Relaxed structures from a DFT study of BH3 adsorbed on bare Mo(110)

They can include metastable forms and reference structures, such as a clean host or a free molecule. Learned potentials proposed many of the starting structures, and made any amorphous part.

A slab (BH3Mo64), relaxed in r2SCAN+rVV10 with the first 32 atoms held:
68
Lattice="10.8912 0 0 -3.6304 10.2683 0 0 0 24" pbc="T T F"
Mo 0.908 1.284 5
Mo 3.63 1.284 5
Mo 6.353 1.284 5
Mo 9.076 1.284 5
Mo 0 3.851 5
Mo 2.723 3.851 5
Mo 5.446 3.851 5
Mo 8.168 3.851 5
Mo -0.908 6.418 5
Mo 1.815 6.418 5
Mo 4.538 6.418 5
Mo 7.261 6.418 5
Mo -1.815 8.985 5
Mo 0.908 8.985 5
Mo 3.63 8.985 5
Mo 6.353 8.985 5
Mo 0 0 7.223
Mo 2.723 0 7.223
Mo 5.446 0 7.223
Mo 8.168 0 7.223
Mo -0.908 2.567 7.223
Mo 1.815 2.567 7.223
Mo 4.538 2.567 7.223
Mo 7.261 2.567 7.223
Mo -1.815 5.134 7.223
Mo 0.908 5.134 7.223
Mo 3.63 5.134 7.223
Mo 6.353 5.134 7.223
Mo -2.723 7.701 7.223
Mo 0 7.701 7.223
Mo 2.723 7.701 7.223
Mo 5.446 7.701 7.223
Mo 0.905 1.282 9.448
Mo 2.724 3.849 9.45
Mo 8.167 3.833 9.437
Mo 4.539 6.42 9.448
Mo 0.924 8.992 9.437
Mo 6.354 8.984 9.448
Mo 3.629 1.281 9.463
Mo 6.353 1.283 9.463
Mo 9.077 1.283 9.453
Mo -0.006 3.853 9.463
Mo 5.447 3.853 9.463
Mo -0.915 6.423 9.458
Mo 1.811 6.422 9.463
Mo 7.267 6.405 9.462
Mo -1.801 8.983 9.462
Mo 3.631 8.984 9.453
Mo -0.006 0.013 11.592
Mo 2.719 0.01 11.576
Mo 8.169 -0.001 11.584
Mo -0.9 2.56 11.588
Mo 1.817 2.569 11.592
Mo 4.546 2.561 11.59
Mo 7.267 2.568 11.585
Mo -1.795 5.12 11.633
Mo 0.964 5.094 11.583
Mo 3.629 5.131 11.592
Mo 6.342 5.134 11.576
Mo 0.02 7.687 11.633
Mo 2.732 7.697 11.588
Mo 5.431 7.702 11.592
Mo 8.098 7.751 11.641
Mo 1.816 10.262 11.585
B -1.406 6.77 13.179
H -2.413 7.483 13.538
H -1.553 5.588 13.599
H -0.34 7.302 13.599

A slab (BH3Mo64), relaxed in rev-vdW-DF2 with the first 32 atoms held:
68
Lattice="10.9054 0 0 -3.6351 10.2817 0 0 0 24.0312" pbc="T T F"
Mo 0.909 1.286 5.007
Mo 3.635 1.286 5.007
Mo 6.361 1.286 5.007
Mo 9.088 1.286 5.007
Mo 0 3.856 5.007
Mo 2.727 3.856 5.007
Mo 5.453 3.856 5.007
Mo 8.179 3.856 5.007
Mo -0.909 6.426 5.007
Mo 1.817 6.426 5.007
Mo 4.544 6.426 5.007
Mo 7.27 6.426 5.007
Mo -1.817 8.997 5.007
Mo 0.909 8.997 5.007
Mo 3.635 8.997 5.007
Mo 6.361 8.997 5.007
Mo 0 0 7.232
Mo 2.727 0 7.232
Mo 5.453 0 7.232
Mo 8.179 0 7.232
Mo -0.909 2.57 7.232
Mo 1.817 2.57 7.232
Mo 4.544 2.57 7.232
Mo 7.27 2.57 7.232
Mo -1.817 5.141 7.232
Mo 0.909 5.141 7.232
Mo 3.635 5.141 7.232
Mo 6.361 5.141 7.232
Mo -2.727 7.711 7.232
Mo 0 7.711 7.232
Mo 2.727 7.711 7.232
Mo 5.453 7.711 7.232
Mo 8.178 3.838 9.448
Mo 0.925 9.003 9.447
Mo 0.907 1.284 9.459
Mo 3.634 1.282 9.473
Mo 6.361 1.285 9.473
Mo 9.088 1.284 9.463
Mo -0.007 3.858 9.474
Mo 2.729 3.854 9.46
Mo 5.455 3.858 9.473
Mo -0.916 6.431 9.47
Mo 1.813 6.432 9.474
Mo 4.544 6.428 9.459
Mo 7.279 6.413 9.474
Mo -1.803 8.992 9.474
Mo 3.636 8.996 9.463
Mo 6.362 8.996 9.458
Mo -0.006 0.016 11.605
Mo 2.727 0.01 11.589
Mo -0.903 2.565 11.601
Mo 1.822 2.571 11.607
Mo 4.551 2.565 11.603
Mo 7.277 2.572 11.599
Mo -1.795 5.126 11.649
Mo 0.967 5.099 11.593
Mo 3.636 5.137 11.607
Mo 6.352 5.137 11.589
Mo 0.021 7.695 11.649
Mo 2.733 7.707 11.601
Mo 5.435 7.711 11.605
Mo 1.818 10.274 11.599
Mo 4.546 10.28 11.596
Mo 8.102 7.766 11.651
B -1.423 6.789 13.202
H -1.57 5.601 13.621
H -0.351 7.324 13.621
H -2.432 7.503 13.561

A slab (BH3Mo64), relaxed in vdW-DF2 with the first 32 atoms held:
68
Lattice="11.1831 0 0 -3.7277 10.5435 0 0 0 24.6432" pbc="T T F"
Mo 0.932 1.318 5.134
Mo 3.727 1.318 5.134
Mo 6.523 1.318 5.134
Mo 9.319 1.318 5.134
Mo 0 3.954 5.134
Mo 2.796 3.954 5.134
Mo 5.592 3.954 5.134
Mo 8.387 3.954 5.134
Mo -0.932 6.59 5.134
Mo 1.864 6.59 5.134
Mo 4.66 6.59 5.134
Mo 7.456 6.59 5.134
Mo -1.864 9.226 5.134
Mo 0.932 9.226 5.134
Mo 3.727 9.226 5.134
Mo 6.523 9.226 5.134
Mo 0 0 7.417
Mo 2.796 0 7.417
Mo 5.592 0 7.417
Mo 8.387 0 7.417
Mo -0.932 2.636 7.417
Mo 1.864 2.636 7.417
Mo 4.66 2.636 7.417
Mo 7.456 2.636 7.417
Mo -1.864 5.272 7.417
Mo 0.932 5.272 7.417
Mo 3.727 5.272 7.417
Mo 6.523 5.272 7.417
Mo -2.796 7.907 7.417
Mo 0 7.907 7.417
Mo 2.796 7.907 7.417
Mo 5.592 7.907 7.417
Mo 0.929 1.317 9.704
Mo 3.727 1.314 9.716
Mo 6.523 1.318 9.717
Mo 9.319 1.317 9.707
Mo 8.389 3.937 9.692
Mo -0.009 3.956 9.718
Mo 2.8 3.951 9.702
Mo 5.595 3.956 9.716
Mo -0.94 6.595 9.722
Mo 1.859 6.597 9.718
Mo 4.659 6.593 9.704
Mo 7.466 6.577 9.722
Mo -1.849 9.22 9.722
Mo 0.948 9.23 9.692
Mo 3.728 9.226 9.707
Mo 6.524 9.225 9.7
Mo -0.006 0.016 11.9
Mo 2.803 0.009 11.882
Mo -0.931 2.639 11.898
Mo 1.869 2.634 11.904
Mo 4.667 2.631 11.899
Mo 7.463 2.639 11.896
Mo 1.002 5.222 11.881
Mo 3.731 5.268 11.904
Mo 6.517 5.262 11.882
Mo 2.793 7.906 11.898
Mo 5.575 7.908 11.9
Mo 8.299 7.97 11.949
Mo 1.864 10.536 11.896
Mo 4.663 10.541 11.892
Mo -1.835 5.261 11.958
Mo 0.019 7.884 11.958
B -1.485 6.981 13.568
H -2.475 7.681 13.904
H -1.625 5.811 13.97
H -0.429 7.502 13.97

A slab (BH3Mo64), relaxed in RPBE with the first 32 atoms held:
68
Lattice="10.9969 0 0 -3.6656 10.3679 0 0 0 24.2328" pbc="T T F"
Mo 0.917 1.297 5.049
Mo 3.665 1.297 5.049
Mo 6.415 1.297 5.049
Mo 9.164 1.297 5.049
Mo 0 3.888 5.049
Mo 2.749 3.888 5.049
Mo 5.499 3.888 5.049
Mo 8.247 3.888 5.049
Mo -0.917 6.48 5.049
Mo 1.833 6.48 5.049
Mo 4.582 6.48 5.049
Mo 7.331 6.48 5.049
Mo -1.833 9.072 5.049
Mo 0.917 9.072 5.049
Mo 3.665 9.072 5.049
Mo 6.415 9.072 5.049
Mo 0 0 7.293
Mo 2.749 0 7.293
Mo 5.499 0 7.293
Mo 8.247 0 7.293
Mo -0.917 2.592 7.293
Mo 1.833 2.592 7.293
Mo 4.582 2.592 7.293
Mo 7.331 2.592 7.293
Mo -1.833 5.184 7.293
Mo 0.917 5.184 7.293
Mo 3.665 5.184 7.293
Mo 6.415 5.184 7.293
Mo -2.749 7.776 7.293
Mo 0 7.776 7.293
Mo 2.749 7.776 7.293
Mo 5.499 7.776 7.293
Mo 0.914 1.295 9.542
Mo 9.165 1.295 9.546
Mo 2.751 3.887 9.543
Mo 8.246 3.87 9.53
Mo 4.582 6.482 9.542
Mo 0.933 9.079 9.53
Mo 3.667 9.071 9.546
Mo 6.417 9.071 9.542
Mo 3.664 1.294 9.556
Mo 6.415 1.296 9.555
Mo -0.007 3.89 9.557
Mo 5.5 3.89 9.556
Mo -0.924 6.485 9.552
Mo 1.828 6.486 9.557
Mo 7.34 6.466 9.557
Mo -1.817 9.069 9.557
Mo -0.005 0.014 11.699
Mo 2.748 0.01 11.683
Mo -0.911 2.588 11.695
Mo 1.836 2.594 11.7
Mo 4.589 2.587 11.696
Mo 7.339 2.594 11.691
Mo 0.974 5.143 11.689
Mo -1.81 5.174 11.746
Mo 3.665 5.18 11.7
Mo 6.405 5.181 11.683
Mo 0.017 7.758 11.746
Mo 2.754 7.772 11.695
Mo 5.484 7.776 11.699
Mo 1.833 10.36 11.691
Mo 4.584 10.366 11.69
Mo 8.177 7.826 11.75
B -1.435 6.846 13.311
H -1.58 5.659 13.734
H -0.363 7.378 13.734
H -2.444 7.56 13.674
